Relaxed surfaces of LaIn4 (Cmmm)

Miller indices refer to the conventional cell with roughly a = 4.7 Å, b = 23.8 Å, c = 4.7 Å. A slab's termination, or an adsorbate's site, needn't be the most stable one. Unless it was free, the lattice is the bulk crystal's, which may come from another functional.

A (151) slab (32 In and 8 La atoms), relaxed in r2SCAN:
40
Lattice="6.6826 0 0 1.7062 14.6792 0 0 0 24.1015" pbc="T T F"
In 1.762 0.625 7.865
In 6.653 4.118 7.917
In 1.65 6.707 7.87
In 5.039 6.723 7.87
In 3.326 9.829 7.929
In 4.824 0.641 7.978
La 3.311 3.716 7.968
In 4.939 12.568 7.957
In 1.686 12.792 7.977
La 6.69 9.715 8.059
La 6.69 1.803 10.604
In 6.709 7.517 10.56
In 1.693 4.784 10.679
In 5.037 4.784 10.665
La 3.371 7.778 10.689
In 1.705 10.742 10.672
In 6.748 13.483 10.668
In 3.429 13.557 10.656
In 3.342 1.93 10.756
In 5.116 10.778 10.825
In 3.397 5.675 13.345
In 3.329 11.506 13.277
In 1.703 2.821 13.436
In 5.047 2.822 13.423
In 5.017 8.727 13.445
In 1.698 8.802 13.433
In 6.741 11.542 13.43
La 5.075 14.506 13.412
In 0.03 0.089 13.542
La 6.732 5.802 13.498
La 1.756 12.569 16.042
La 3.428 3.89 16.133
In 1.915 6.964 16.123
In 6.76 9.493 16.125
In 3.506 9.716 16.145
In 1.701 0.883 16.232
In 5.089 0.899 16.232
In 6.769 3.488 16.185
In 4.978 6.98 16.236
In 5.12 12.455 16.173

A (010) slab (8 In and 2 La atoms), relaxed in r2SCAN with the first 2 atoms held:
10
Lattice="4.7354 0 0 0 4.7153 0 0 0 25.2539" pbc="T T F"
La 2.368 0 12.522
In 0 2.358 12.756
In 0 2.358 7.457
In 2.368 0 8
In 0 0 10.111
In 2.368 2.358 10.105
In 0 0 14.998
In 2.368 2.358 14.997
In 0 2.358 17.174
La 2.368 0 17.362

A (131) slab (64 In and 16 La atoms), relaxed in r2SCAN:
80
Lattice="6.6826 0 0 3.384 26.1399 0 0 0 27.9834" pbc="T T F"
In 1.564 0.429 7.81
In 5.133 0.428 7.791
In 6.713 24.153 8.109
La 3.372 23.597 8.337
In 1.604 10.705 8.627
La 4.949 10.684 8.679
In 8.479 20.643 9.013
In 4.885 20.664 9.066
In 3.401 7.857 9.354
In 6.512 7.923 9.414
In 3.361 2.151 9.523
In 3.218 18.02 9.731
In 6.667 18.241 9.674
In 4.796 5.122 9.752
In 1.566 5.448 9.767
La 6.703 2.362 10.142
In 8.29 15.283 10.202
La 4.983 15.295 10.422
In 5.032 25.407 10.711
In 8.387 25.423 10.688
In 3.276 12.428 10.895
In 6.666 12.413 10.916
La 6.714 22.523 11.316
In 3.376 22.634 11.449
In 4.99 9.721 11.847
La 1.654 9.526 11.853
In 5.025 19.64 12.113
In 8.378 19.669 12.124
In 3.383 6.676 12.35
In 6.652 6.669 12.371
In 1.665 3.958 12.64
In 6.702 16.939 12.725
In 5.1 3.984 12.783
In 3.437 17.005 12.892
In 6.673 0.758 13.029
La 3.334 1.023 13.029
In 4.993 13.849 13.407
La 8.334 14.037 13.429
In 5.071 24.183 13.797
In 8.382 24.187 13.786
In 3.334 11.179 14.198
In 6.645 11.183 14.186
La 3.382 21.329 14.554
In 6.723 21.517 14.576
La 4.998 8.203 14.955
In 1.659 8.468 14.955
In 8.279 18.361 15.092
In 3.232 5.242 15.2
In 6.667 5.269 15.343
In 5.014 18.427 15.258
In 4.949 2.55 15.634
In 1.68 2.557 15.613
In 3.338 15.697 15.859
In 6.691 15.726 15.87
In 6.726 25.645 16.136
La 3.379 25.84 16.131
In 1.657 12.732 16.535
La 5.002 12.843 16.668
In 8.439 22.938 17.089
In 5.05 22.953 17.068
In 3.329 9.943 17.295
In 6.684 9.959 17.272
La 6.733 20.071 17.561
La 1.629 6.864 17.841
In 3.426 20.083 17.781
In 6.766 3.778 18.216
In 3.536 4.104 18.232
In 5.049 17.125 18.309
In 8.498 17.346 18.252
In 4.971 7.076 18.46
In 1.82 1.303 18.569
In 4.931 1.369 18.63
In 6.831 14.702 18.918
In 3.237 14.723 18.97
La 6.767 24.682 19.304
In 3.429 24.661 19.356
La 1.661 11.769 19.646
In 5.003 11.213 19.874
In 3.199 8.798 20.193
In 6.768 8.798 20.174

A (001) slab (24 In and 6 La atoms), relaxed in r2SCAN with the first 10 atoms held:
30
Lattice="4.7354 0 0 -2.3677 12.0708 0 0 0 27.4281" pbc="T T F"
In 0 0 12.535
In 2.368 2.222 12.535
In 0 4.913 12.535
In 2.368 7.158 12.535
In 0 9.849 12.535
In 2.368 0 14.893
La 0 2.456 14.893
In 2.368 4.962 14.893
In 0 7.109 14.893
La 2.368 9.615 14.893
In 0 0 7.667
In 2.368 1.885 7.774
In -0.001 5.011 7.803
In 2.369 7.06 7.803
In 0 10.186 7.774
La -0.002 2.487 10.136
La 2.37 9.584 10.136
In 2.368 0 10.326
In 2.366 4.965 10.275
In 0.002 7.106 10.275
In 0.002 4.891 17.233
In 2.366 7.179 17.233
In 0 0 17.311
In 2.365 2.278 17.266
In 0.002 9.793 17.266
In 2.368 0 19.53
La 0.001 2.496 19.545
In 2.368 5.027 19.513
In 0 7.044 19.513
La 2.367 9.575 19.545
